Relaxed structures: amorphous Si68Ca32 oxynitride with 37% N

A learned potential made each cell by melting and quenching, and DFT then relaxed it at 0 K.

A cell of the glass, with its volume free (Ca13N22O38Si29), relaxed in r2SCAN+rVV10:
102
Lattice="11.0275 0 0 0 11.0275 0 0 0 11.0275" pbc="T T T"
N 10.752 8.466 0.137
N 10.259 0.155 0.173
Si 0.85 0.544 0.235
O 7.804 4.135 0.24
Si 1.343 8.671 0.566
N 5.854 5.941 0.766
O 1.777 10.277 0.848
Si 9.393 7.729 0.916
N 2.931 5.386 1.062
Ca 9.613 2.118 1.194
O 1.035 1.594 1.453
Si 6.85 4.714 1.488
O 8.382 8.718 1.563
Si 4.552 5.358 1.701
O 7.695 1.361 2.048
N 5.417 3.89 2.04
N 1.713 7.792 1.96
Ca 6.891 10.062 1.96
O 3.546 1.973 2.141
N 10.091 6.66 2.141
O 4.858 8.969 2.287
Si 2.469 6.315 2.435
Si 2.007 1.914 2.705
N 7.661 5.188 2.935
O 1.562 3.43 3.012
Si 4.702 2.73 3.059
N 4.073 6.337 3.061
Si 0.383 7.418 3.079
Ca 2.752 9.814 3.083
Si 9.264 5.633 3.248
Si 4.85 7.862 3.535
Si 7.238 1.248 3.58
O 5.612 1.487 3.603
N 1.256 5.969 3.637
O 10.201 1.543 3.762
O 2.014 0.789 3.878
N 10.11 4.26 3.896
O 0.202 8.736 3.938
Si 0.831 4.352 4.103
O 7.463 10.779 4.117
N 6.284 7.42 4.292
O 4.07 3.387 4.379
O 7.856 2.48 4.538
Si 9.486 2.739 4.501
Si 7.215 6.071 4.543
O 8.875 6.516 4.633
O 3.76 8.53 4.574
Ca 10.823 10.711 4.961
N 1.184 3.615 5.617
Ca 4.288 5.328 5.582
Ca 7.458 9.114 5.607
Ca 3.354 1.658 5.75
N 7.039 5.218 6.075
O 9.745 2.782 6.171
O 9.334 10.037 6.542
Si 0.306 2.559 6.693
Ca 9.444 5.32 6.665
N 0.952 0.998 6.835
Ca 3.967 8.529 6.801
N 2.329 5.77 6.938
O 5.228 1.338 7.028
Ca 7.233 2.69 6.972
O 5.82 9.726 7.031
Si 2.071 4.157 7.055
O 5.162 6.778 7.121
O 3.462 3.357 7.204
Si 6.585 6.18 7.486
O 7.529 0.506 7.696
Si 5.916 0.088 7.825
O 7.817 7.324 7.825
O 1.822 8.077 7.776
O 10.745 6.465 7.913
Si 8.897 10.682 7.941
Si 1.312 6.542 7.976
N 0.781 3.506 8.09
Si 0.527 0.574 8.433
O 9.908 0.849 8.458
O 3.229 10.05 8.484
O 8.725 4.193 8.648
Si 1.957 9.209 8.905
Ca 4.387 2.252 9.042
N 6.482 5.463 9.081
N 0.502 10.003 9.063
O 6.527 2.823 9.198
N 8.758 9.515 9.262
O 5.477 0.193 9.379
Si 7.816 8.049 9.383
Si 7.39 4.104 9.573
O 1.489 6.054 9.634
Si 1.147 3.069 9.737
N 1.384 1.359 9.777
Ca 10.215 5.418 9.872
O 4.063 6.24 9.855
N 6.222 8.085 9.943
O 2.676 3.787 9.979
Si 5.673 6.5 10.177
Si 10.182 9.832 10.209
O 2.369 8.441 10.338
Ca 4.543 9.552 10.347
Si 2.789 5.398 10.385
O 8.701 7.074 10.528
O 0.039 3.573 10.776

A cell of the glass, with its volume free (Ca14N22O37Si28), relaxed in r2SCAN+rVV10:
101
Lattice="10.9491 0 0 0 10.9491 0 0 0 10.9491" pbc="T T T"
O 3.981 10.477 0.031
O 6.941 7.6 0.14
N 5.388 1.686 0.253
Si 3.9 1.018 0.638
Si 3.775 9.088 0.839
Si 5.484 7.538 0.892
O 10.627 9.479 0.883
Ca 7.264 5.255 1.009
Ca 2.364 6.335 1.051
Si 6.69 2.306 1.212
O 2.223 8.943 1.269
O 3.221 3.94 1.377
Ca 8.808 8.368 1.353
O 5.315 6.063 1.495
O 7.648 1.021 1.583
Si 10.202 4.694 1.632
Ca 10.147 1.221 1.833
O 10.859 6.258 1.914
N 5.068 8.849 1.883
O 0.145 3.419 2.026
Si 0.869 9.679 1.975
O 3.809 1.022 2.242
O 6.408 3.336 2.399
O 8.829 4.793 2.475
N 1.061 0.209 2.692
Ca 1.977 2.467 2.87
Ca 4.602 4.659 3.133
N 8.14 9.777 3.127
Si 7.638 0.414 3.211
O 3.028 6.658 3.153
O 0.58 8.515 3.181
Si 10.781 7.054 3.44
O 6.079 0.652 3.701
O 9.207 7.496 3.728
Si 4.444 0.755 3.756
N 8.76 1.473 3.872
Ca 4.586 8.245 3.991
Ca 7.886 3.867 4.283
Si 8.32 8.757 4.431
O 3.871 10.327 4.371
Si 2.254 6.136 4.49
N 3.999 2.118 4.627
O 6.013 5.625 4.616
N 0.574 6.167 4.587
Ca 1.546 10.071 4.75
N 2.853 4.619 4.802
O 6.838 8.114 4.833
Si 9.435 1.571 5.398
O 9.713 3.145 5.627
Si 3.207 3.233 5.582
O 2.789 7.315 5.586
Si 6.459 6.737 5.691
O 10.898 0.796 5.777
O 8.968 9.331 5.847
O 1.708 2.665 6.055
Ca 0.251 4.588 6.253
N 8.255 0.909 6.583
O 5.113 7.315 6.594
N 2.373 0.087 6.75
Ca 4.884 0.972 6.669
N 7.74 6.305 6.656
Si 1.206 1.274 6.781
O 7.434 3.459 6.826
O 4.057 3.36 7.02
Si 3.525 7.215 7.046
Si 8.605 10.245 7.22
Si 7.387 4.945 7.517
Si 7.728 2.071 7.71
O 2.878 8.493 7.824
N 3.147 5.812 8.015
O 7.313 9.597 7.99
Si 2.928 10.118 8.034
O 5.827 5.095 8.059
Si 4.309 4.527 8.166
O 4.458 10.491 8.289
N 0.749 1.707 8.363
N 0.19 5.571 8.369
N 9.82 10.45 8.396
N 6.268 1.764 8.51
Ca 7.492 7.523 8.773
Si 10.169 1.041 8.949
N 8.986 2.277 8.928
N 8.361 4.986 8.914
Si 1.687 5.837 9.074
O 1.964 10.466 9.385
Si 9.873 5.757 9.462
N 4.413 3.717 9.687
Ca 0.216 8.834 9.702
Ca 6.086 10.574 9.652
Si 1.47 1.059 9.785
Si 5.79 2.674 9.836
Si 8.675 3.631 9.938
O 9.481 7.276 9.917
O 1.607 7.107 10.05
O 1.985 4.579 10.148
O 10.905 0.96 10.501
N 2.623 1.85 10.768
N 7.213 3.242 10.768
Si 3.069 3.555 10.77
O 4.193 7.82 10.76
N 9.773 4.61 10.877

A cell of the glass, with its volume free (Ca13N22O38Si29), relaxed in r2SCAN+rVV10:
102
Lattice="10.9242 0 0 0 10.9242 0 0 0 10.9242" pbc="T T T"
N 9.358 3.701 0.167
O 7.093 10.728 0.254
O 0.086 7.394 0.421
Si 7.708 4.209 0.63
O 3.944 0.582 0.667
N 9.921 1.314 0.679
Ca 4.821 2.705 0.717
Si 6.989 9.096 0.685
O 8.525 8.467 0.751
O 1.473 0.259 0.917
Si 10.83 10.785 0.989
O 6.981 2.87 1.131
Ca 0.825 5.265 1.168
O 4.94 5.721 1.448
Si 10.172 2.834 1.467
O 0.721 3.115 1.95
O 7.87 5.196 2.006
O 6.426 9.153 2.192
Ca 7.821 1.015 2.284
Si 3.715 5.43 2.438
N 2.389 6.514 2.378
N 10.551 10.008 2.41
Ca 4.537 10.45 2.547
O 3.562 3.763 2.663
Ca 0.226 7.709 2.772
O 9.268 3.124 2.864
O 10.309 5.592 2.989
Si 8.949 4.756 3.157
Ca 5.97 7.167 3.169
O 5.887 1.211 3.331
N 3.921 8.467 3.917
Si 2.878 7.072 4.009
Si 10.033 10.052 3.987
Ca 0.413 2.145 4.199
N 4.069 5.678 4.153
O 9.253 8.544 4.232
N 9.104 0.487 4.319
Si 3.511 4.005 4.405
Si 5.978 1.997 4.732
O 6.964 3.278 4.674
O 8.57 5.033 4.722
O 3.643 0.104 4.774
N 1.41 7.34 4.902
N 1.955 4.008 4.993
O 0.416 9.906 5.057
N 4.414 2.669 5.184
O 6.926 7.565 5.293
Si 3.926 9.453 5.273
Ca 10.858 5.534 5.384
Si 8.441 8.208 5.651
Si 8.379 0.359 5.833
Si 3.501 1.347 5.895
Si 7.571 4.264 5.859
Si 1.185 8.686 5.945
N 6.76 1.008 6.001
O 5.346 9.618 6.102
N 10.765 3.312 6.268
O 8.237 9.7 6.292
N 1.944 1.6 6.357
Si 1.528 3.252 6.457
Si 6.075 6.82 6.546
O 4.479 7.077 6.529
N 2.771 9.113 6.483
N 9.215 7.085 6.612
N 6.446 5.224 6.66
O 9.405 1.01 6.955
Si 5.796 10.908 6.994
O 4.462 0.935 7.193
N 8.223 3.53 7.249
Si 9.643 2.641 7.288
Si 3.467 7.897 7.512
N 0.437 8.745 7.511
Ca 0.716 0.198 7.758
Si 10.271 7.548 7.811
N 2.111 4.041 7.893
Ca 5.713 3.181 8.037
O 6.563 7.556 7.97
O 0.061 6.01 8.139
Si 1.6 5.594 8.53
Ca 8.194 5.661 8.459
N 2.611 6.898 8.532
N 6.459 10.378 8.501
O 4.329 8.737 8.622
O 10.362 2.391 8.836
Si 5.937 8.784 8.937
O 9.426 7.756 9.251
O 2.247 10.769 9.432
O 8.159 1.438 9.506
Si 2.69 3.659 9.469
O 5.66 1.737 9.728
O 4.241 4.049 9.669
Si 6.769 0.611 9.76
Ca 1.784 8.665 9.867
O 1.762 4.926 10.097
Si 9.414 2.184 10.158
Ca 5.052 6.155 10.234
O 2.396 2.315 10.308
O 7.047 4.978 10.299
N 6.099 8.272 10.497
O 10.536 9.805 10.568
Si 2.594 0.718 10.73
Si 9.823 8.305 10.744

A cell of the glass, with its volume free (Ca14N22O37Si28), relaxed in r2SCAN+rVV10:
101
Lattice="11.1132 0 0 0 11.1132 0 0 0 11.1132" pbc="T T T"
Si 2.768 2.083 0.126
Si 10.166 6.929 0.235
Ca 7.425 5.432 0.254
Ca 4.45 7.834 0.326
N 9.074 1.558 0.405
N 4.078 3.147 0.362
O 1.328 2.538 0.548
Si 3.935 4.788 0.773
O 0.545 6.6 0.753
O 3.337 0.608 0.867
Ca 1.02 9.235 1.009
N 5.304 5.647 1.336
O 9.065 6.901 1.458
Si 9.103 2.702 1.587
O 2.629 7.796 1.614
N 6.59 10.797 1.561
N 8.287 4.105 1.795
Si 1.714 6.495 1.865
N 2.652 5.041 1.985
Ca 9.924 0.041 2.08
Ca 5.027 1.53 2.051
O 1.076 11.003 2.306
O 10.417 8.957 2.528
Ca 0.955 3.253 2.564
Si 9.219 7.92 2.738
N 10.023 2.169 2.862
O 7.787 8.629 2.924
Si 5.532 5.325 2.985
Si 7.041 10.123 3.036
O 5.328 3.617 3.172
Si 8.155 4.584 3.449
O 3.626 10.971 3.352
Si 2.031 0.308 3.507
N 1.14 6.313 3.485
N 6.995 5.778 3.666
O 8.234 11.106 3.749
O 2.145 1.885 3.806
Si 2.711 5.453 3.767
O 4.265 6.039 3.892
O 9.654 7.034 4.023
N 9.798 4.451 4.238
N 5.905 9.795 4.191
N 7.708 3.076 4.304
Si 9.415 2.678 4.386
Si 10.763 5.849 4.439
Si 6.07 2.939 4.533
O 5.32 1.441 4.56
Si 4.705 10.829 4.601
O 1.493 10.613 4.862
O 2.351 4.49 4.978
Ca 6.43 7.658 4.971
Ca 0.173 8.562 5.065
Si 8.819 0.096 5.324
N 9.755 1.498 5.524
Ca 3.295 2.631 5.585
O 5.275 3.911 5.606
N 9.417 9.681 5.823
O 0.137 6.261 5.881
N 3.957 10.528 6.05
Si 2.335 10.273 6.273
O 7.611 0.058 6.544
O 1.664 8.897 6.719
O 6.482 6.03 6.947
Si 8.23 9.636 7.034
Si 5.777 4.486 7.088
Ca 1.507 5.21 7.245
N 6.824 8.688 7.211
O 1.799 0.245 7.452
Ca 10.792 1.344 7.502
O 4.123 1.711 7.533
N 6.808 3.254 7.509
Ca 5.656 11.02 7.615
O 1.636 2.749 7.674
Si 2.63 1.539 8.116
N 4.467 4.626 8.139
O 9.175 4.608 8.126
Si 6.724 7.246 8.074
O 2.809 6.796 8.336
Si 8.128 3.411 8.419
O 11.032 6.46 8.477
O 8.981 9.763 8.52
O 8.977 2.001 8.756
Ca 1.2 8.255 8.777
Si 4.05 6.01 8.949
Si 9.581 5.991 8.881
N 8.213 7.103 8.989
O 5.428 7.035 9.156
Ca 5.215 2.719 9.358
N 2.932 1.165 9.74
Si 8.713 8.674 9.724
N 6.741 0.781 9.977
O 7.554 3.413 10.046
Si 8.093 1.757 10.207
O 2.419 9.575 10.376
O 9.666 5.61 10.509
O 3.583 5.759 10.549
O 4.906 10.115 10.533
N 10.16 8.419 10.569
O 7.383 9.2 10.571
Si 3.394 10.829 10.582
Si 6.516 10.569 11.014

A cell of the glass, with its volume free (Ca13N22O38Si29), relaxed in r2SCAN+rVV10:
102
Lattice="10.858 0 0 0 10.858 0 0 0 10.858" pbc="T T T"
N 3.378 1.379 0.108
Si 2.026 4.903 0.088
O 3.974 7.277 0.095
N 8.818 3.675 0.194
Si 8.07 5.079 0.619
N 1.989 9.032 0.672
Si 4.864 0.766 0.81
O 1.634 6.317 0.79
N 0.465 2.16 0.939
O 8.664 1.073 0.984
Si 2.196 2.181 1.14
O 2.647 3.807 1.131
Si 2.628 7.591 1.065
O 6.571 5.152 1.188
O 10.767 10.401 1.229
O 5.863 1.872 1.413
O 9.202 5.937 1.548
Ca 5.871 7.435 1.485
Si 10.137 1.013 1.576
O 4.577 10.38 1.81
Ca 5.041 3.863 2.02
O 3.267 7.27 2.549
O 2.773 1.745 2.606
O 7.678 7.457 2.925
Ca 7.587 1.343 2.962
Si 8.861 6.315 3.102
O 10.041 1.102 3.191
Ca 0.776 10.022 3.299
Si 4.675 10.036 3.42
N 5.504 8.624 3.622
O 8.148 4.99 3.727
O 10.047 7.046 3.848
O 3.128 9.561 3.808
O 7.905 10.03 3.799
O 5.339 5.076 3.852
O 5.402 0.528 4.019
Si 2.914 7.916 4.038
Si 7.091 8.563 3.98
Si 2.474 2.067 4.21
O 1.302 7.939 4.188
O 1.65 3.411 4.443
N 6.643 2.928 4.646
Si 6.75 4.673 4.618
O 1.663 0.786 4.705
O 3.93 2.335 4.969
Ca 3.379 4.807 5.041
Si 5.506 1.798 5.107
Ca 10.599 1.927 5.23
N 10.278 9.454 5.248
O 3.458 7.065 5.284
Si 10.794 7.791 5.288
Si 8.686 9.834 5.275
N 7.687 8.383 5.592
N 6.917 5.669 6.032
O 8.489 0.409 6.1
O 4.066 9.881 6.206
N 9.794 6.544 6.252
Si 8.076 6.847 6.421
Ca 1.861 10.239 6.4
O 10.26 3.664 6.613
N 5.9 1.07 6.65
Ca 5.146 7.728 6.651
N 0.939 8.127 6.752
Si 10.512 5.261 7.071
O 0.414 0.943 7.2
O 3.79 4.355 7.153
Si 7.529 1.064 7.349
Si 4.838 10.759 7.266
Si 1.943 7.072 7.436
N 1.351 5.421 7.468
N 7.908 2.657 7.791
Ca 5.992 4.18 7.781
O 7.9 7.413 7.981
Si 9.41 3.29 8.06
Ca 9.993 9.765 8.134
Si 2.559 4.275 8.184
O 5.496 9.586 8.233
O 3.735 0.582 8.301
O 9.599 4.937 8.44
N 3.207 7.561 8.369
N 7.759 0.016 8.682
Si 0.834 1.437 8.692
N 2.198 2.65 8.729
N 5.619 6.288 8.914
N 10.343 2.398 9.194
Si 3.684 1.938 9.306
O 5.085 2.697 9.303
Si 4.055 6.516 9.419
Si 7.022 7.113 9.359
Si 6.622 9.902 9.462
N 1.105 10.826 9.518
N 3.064 5.106 9.643
Ca 3.385 9.629 9.747
O 10.502 8.671 10.044
O 8.041 6.121 10.195
Ca 7.362 1.949 10.252
Ca 10.266 6.547 10.307
N 6.833 8.493 10.309
O 5.628 0.057 10.399
O 0.533 4.482 10.509
Si 10.372 3.182 10.717
Si 0.654 9.737 10.75

A cell of the glass, with its volume free (Ca14N22O37Si28), relaxed in r2SCAN+rVV10:
101
Lattice="10.9946 0 0 0 10.9946 0 0 0 10.9946" pbc="T T T"
N 9.39 6.967 0.179
O 7.028 0.969 0.348
O 3.429 4.25 0.281
Si 4.637 8.969 0.28
Si 7.331 10.285 0.263
Ca 9.143 2.324 0.411
Si 2.03 7.699 0.558
O 1.143 9.027 0.551
O 5.454 2.648 1.159
O 9.78 4.348 1.212
O 5.138 7.71 1.227
O 3.934 10.046 1.269
Ca 10.149 9.111 1.446
Si 4.404 3.843 1.462
Si 9.5 5.927 1.504
N 7.974 9.796 1.724
O 1.281 2.527 1.753
Si 6.529 1.631 1.852
N 5.252 5.245 1.924
N 2.597 6.98 2.103
O 7.849 6.282 2.179
Si 4.327 6.72 2.274
N 7.881 2.293 2.557
N 10.603 6.436 2.699
Si 4.299 10.669 2.723
N 5.878 0.298 2.752
O 3.583 3.32 2.769
Si 2.378 2.187 2.873
O 3.101 0.727 2.984
Si 6.487 5.749 3.016
Ca 10.931 3.706 3.211
Si 1.21 6.618 3.195
Si 7.28 10.248 3.178
N 5.263 6.869 3.736
O 10.445 9.213 3.7
O 4.286 9.481 3.887
Si 8.577 1.797 4.02
O 10.179 1.794 3.952
O 7.252 4.858 4.105
O 1.571 5.204 4.103
Ca 8.978 7.582 4.224
N 7.026 8.937 4.207
O 8.096 0.23 4.281
O 1.812 2.544 4.339
Si 5.467 8.418 4.5
N 1.217 7.473 4.707
Ca 3.482 3.967 5.012
Si 0.393 8.951 4.986
N 5.518 2.997 5.249
Si 6.932 3.841 5.363
O 1.378 10.11 5.429
Ca 0.661 1.164 5.534
N 8.251 2.704 5.531
Si 1.347 6.03 5.595
O 5.257 8.527 6.1
O 10.273 8.463 6.137
Ca 7.077 10.442 6.216
Ca 3.481 10.129 6.29
N 2.758 5.783 6.518
O 6.883 5.03 6.564
Si 5.191 2.26 6.728
N 0.288 5.212 6.746
O 3.531 2.458 6.827
O 5.282 0.615 6.896
O 10.426 2.004 7.21
Si 8.785 2.285 7.168
O 9.01 6.53 7.364
Ca 6.578 7.224 7.484
Si 9.66 8.089 7.642
O 2.792 8.523 7.619
Si 1.706 5.005 7.804
Si 9.856 5.148 7.775
Si 3.225 6.996 7.787
N 8.293 9.091 7.822
N 8.09 0.913 7.917
N 1.705 0.823 8.043
N 8.743 3.838 7.967
N 5.984 3.04 8.064
Si 7.076 4.309 8.09
Si 2.752 2.118 8.293
O 4.675 6.615 8.324
Si 0.157 1.263 8.545
N 2.017 3.615 8.593
Si 8.812 10.528 8.597
O 10.452 10.745 8.557
O 2.174 6.215 8.824
N 10.769 7.969 8.872
Ca 1.441 9.556 9.146
Ca 5.826 0.986 9.252
Ca 4.358 4.445 9.281
O 10.536 5.297 9.28
O 6.841 5.414 9.253
O 3.856 1.863 9.425
O 10.811 2.031 9.923
Si 10.655 6.798 10.046
O 8.614 10.368 10.234
N 6.013 9.502 10.477
O 3.326 8.186 10.589
Ca 1.183 3.824 10.798
Ca 7.069 6.984 10.916
O 1.042 6.509 10.988
